Relaxed structures from a DFT study of SiH4 adsorbed on Si-terminated TiSi(210) (axes b < c < a)

They can include metastable forms and reference structures, such as a clean host or a free molecule. Learned potentials proposed many of the starting structures, and made any amorphous part.

A slab (H4Si33Ti32), relaxed in rev-vdW-DF2 with the first 36 atoms held:
69
Lattice="10.9641 0 0 -4.5495 8.8918 0 0 0 25" pbc="T T F"
Si -0.157 1.901 6
Si 4.657 3.206 6
Si -2.432 6.347 6
Si 2.382 7.652 6
Ti 2.087 3.151 6.142
Ti 6.984 4.295 6.142
Ti -0.188 7.597 6.142
Ti 4.709 8.741 6.142
Ti 1.447 0.019 6.636
Ti 6.344 1.162 6.636
Ti -0.828 4.465 6.636
Ti 4.069 5.608 6.636
Si 3.774 1.107 6.778
Si 8.588 2.413 6.778
Si 1.499 5.553 6.778
Si 6.313 6.859 6.778
Si 8.401 0.67 8.426
Si 2.251 1.975 8.426
Si 6.126 5.116 8.426
Si -0.024 6.421 8.426
Ti -0.319 1.92 8.568
Ti 4.578 3.064 8.568
Ti -2.594 6.366 8.568
Ti 2.303 7.51 8.568
Ti 7.73 3.234 9.062
Ti 1.663 4.377 9.062
Ti 5.455 7.68 9.062
Ti -0.612 8.823 9.062
Si 6.182 1.181 9.204
Si -0.907 4.322 9.204
Si 3.907 5.627 9.204
Si -3.182 8.768 9.204
Si -0.155 0.744 10.852
Si 3.72 3.885 10.852
Si -2.43 5.19 10.852
Si 1.445 8.331 10.852
Ti 8.231 0.696 11.031
Ti 2.18 1.821 11.039
Ti 5.95 5.137 11.043
Ti -0.099 6.265 11.04
Ti 5.32 1.994 11.498
Ti -0.756 3.146 11.496
Ti 3.04 6.45 11.5
Ti -3.022 7.588 11.508
Si 7.617 3.137 11.626
Si 1.526 4.343 11.629
Si 5.347 7.578 11.627
Si -0.757 8.783 11.635
Ti 1.323 8.326 13.344
Ti -0.216 0.624 13.353
Ti 3.573 3.863 13.449
Ti -2.484 5.074 13.354
Si 1.279 2.71 13.468
Si 6.187 3.906 13.533
Si -0.973 7.171 13.525
Si 3.907 8.358 13.516
Ti 2.955 0.855 13.82
Ti 7.894 1.901 13.764
Ti 0.651 5.275 13.763
Ti 5.604 6.356 13.779
Si 5.322 1.774 14.125
Si -0.924 3.183 14.189
Si 2.949 6.294 14.158
Si -3.209 7.627 14.192
H 3.587 4.098 15.288
H 2.781 1.036 15.674
Si 3.158 2.621 15.829
H 1.914 3.026 16.568
H 4.244 2.483 16.854

A slab (H4Si33Ti32), relaxed in rev-vdW-DF2 with the first 36 atoms held:
69
Lattice="10.9641 0 0 -4.5495 8.8918 0 0 0 25" pbc="T T F"
Si -0.157 1.901 6
Si 4.657 3.206 6
Si -2.432 6.347 6
Si 2.382 7.652 6
Ti 2.087 3.151 6.142
Ti 6.984 4.295 6.142
Ti -0.188 7.597 6.142
Ti 4.709 8.741 6.142
Ti 1.447 0.019 6.636
Ti 6.344 1.162 6.636
Ti -0.828 4.465 6.636
Ti 4.069 5.608 6.636
Si 3.774 1.107 6.778
Si 8.588 2.413 6.778
Si 1.499 5.553 6.778
Si 6.313 6.859 6.778
Si 8.401 0.67 8.426
Si 2.251 1.975 8.426
Si 6.126 5.116 8.426
Si -0.024 6.421 8.426
Ti -0.319 1.92 8.568
Ti 4.578 3.064 8.568
Ti -2.594 6.366 8.568
Ti 2.303 7.51 8.568
Ti 7.73 3.234 9.062
Ti 1.663 4.377 9.062
Ti 5.455 7.68 9.062
Ti -0.612 8.823 9.062
Si 6.182 1.181 9.204
Si -0.907 4.322 9.204
Si 3.907 5.627 9.204
Si -3.182 8.768 9.204
Si -0.155 0.744 10.852
Si 3.72 3.885 10.852
Si -2.43 5.19 10.852
Si 1.445 8.331 10.852
Ti 8.22 0.689 11.043
Ti 2.171 1.823 11.037
Ti 5.956 5.14 11.033
Ti -0.098 6.268 11.039
Ti 5.327 2.007 11.491
Ti -0.752 3.142 11.509
Ti 3.047 6.444 11.494
Ti -3.019 7.592 11.509
Si 7.623 3.138 11.641
Si 1.516 4.345 11.624
Si 5.35 7.577 11.616
Si -0.746 8.798 11.631
Ti 3.584 3.92 13.342
Ti -0.213 0.624 13.353
Ti -2.485 5.09 13.355
Si 1.292 2.731 13.524
Si 6.187 3.929 13.52
Si -0.972 7.177 13.514
Si 3.925 8.34 13.488
Ti 1.321 8.394 13.455
Ti 2.908 0.825 13.762
Ti 7.845 1.874 13.828
Ti 0.66 5.266 13.772
Ti 5.594 6.351 13.766
Si 5.153 1.899 14.117
Si 2.99 6.25 14.146
Si -0.945 3.188 14.186
Si -3.208 7.624 14.19
H 1.2 8.166 15.303
H 7.854 1.648 15.682
Si 6.8 0.409 15.84
H 3.183 8.384 16.578
H 5.906 1.04 16.865

A slab (H4Si33Ti32), relaxed in rev-vdW-DF2 with the first 36 atoms held:
69
Lattice="10.9641 0 0 -4.5495 8.8918 0 0 0 25" pbc="T T F"
Si -0.157 1.901 6
Si 4.657 3.206 6
Si -2.432 6.347 6
Si 2.382 7.652 6
Ti 2.087 3.151 6.142
Ti 6.984 4.295 6.142
Ti -0.188 7.597 6.142
Ti 4.709 8.741 6.142
Ti 1.447 0.019 6.636
Ti 6.344 1.162 6.636
Ti -0.828 4.465 6.636
Ti 4.069 5.608 6.636
Si 3.774 1.107 6.778
Si 8.588 2.413 6.778
Si 1.499 5.553 6.778
Si 6.313 6.859 6.778
Si 8.401 0.67 8.426
Si 2.251 1.975 8.426
Si 6.126 5.116 8.426
Si -0.024 6.421 8.426
Ti -0.319 1.92 8.568
Ti 4.578 3.064 8.568
Ti -2.594 6.366 8.568
Ti 2.303 7.51 8.568
Ti 7.73 3.234 9.062
Ti 1.663 4.377 9.062
Ti 5.455 7.68 9.062
Ti -0.612 8.823 9.062
Si 6.182 1.181 9.204
Si -0.907 4.322 9.204
Si 3.907 5.627 9.204
Si -3.182 8.768 9.204
Si -0.155 0.744 10.852
Si 3.72 3.885 10.852
Si -2.43 5.19 10.852
Si 1.445 8.331 10.852
Ti 8.222 0.699 11.039
Ti 2.171 1.824 11.021
Ti 5.952 5.15 11.027
Ti -0.093 6.259 11.033
Ti 5.314 2.008 11.503
Ti -0.75 3.137 11.508
Ti 3.041 6.436 11.501
Ti -3.029 7.592 11.5
Si 7.618 3.14 11.619
Si 1.52 4.329 11.629
Si 5.333 7.587 11.623
Si -0.757 8.792 11.636
Ti 3.596 3.9 13.35
Ti -0.214 0.612 13.353
Ti -2.482 5.061 13.352
Si 1.315 2.698 13.53
Si 6.19 3.957 13.495
Si -0.991 7.122 13.466
Ti 1.259 8.372 13.467
Si 3.89 8.362 13.519
Ti 2.984 0.8 13.833
Ti 7.859 1.916 13.768
Ti 0.655 5.24 13.767
Ti 5.577 6.366 13.77
Si 5.245 1.921 14.144
Si 2.971 6.251 14.147
Si -0.928 3.166 14.19
Si -3.212 7.6 14.168
H 1.426 8.119 15.295
H 3.073 0.492 15.679
Si -0.01 8.689 15.83
H -0.494 7.427 16.491
H 5.074 0.684 16.912
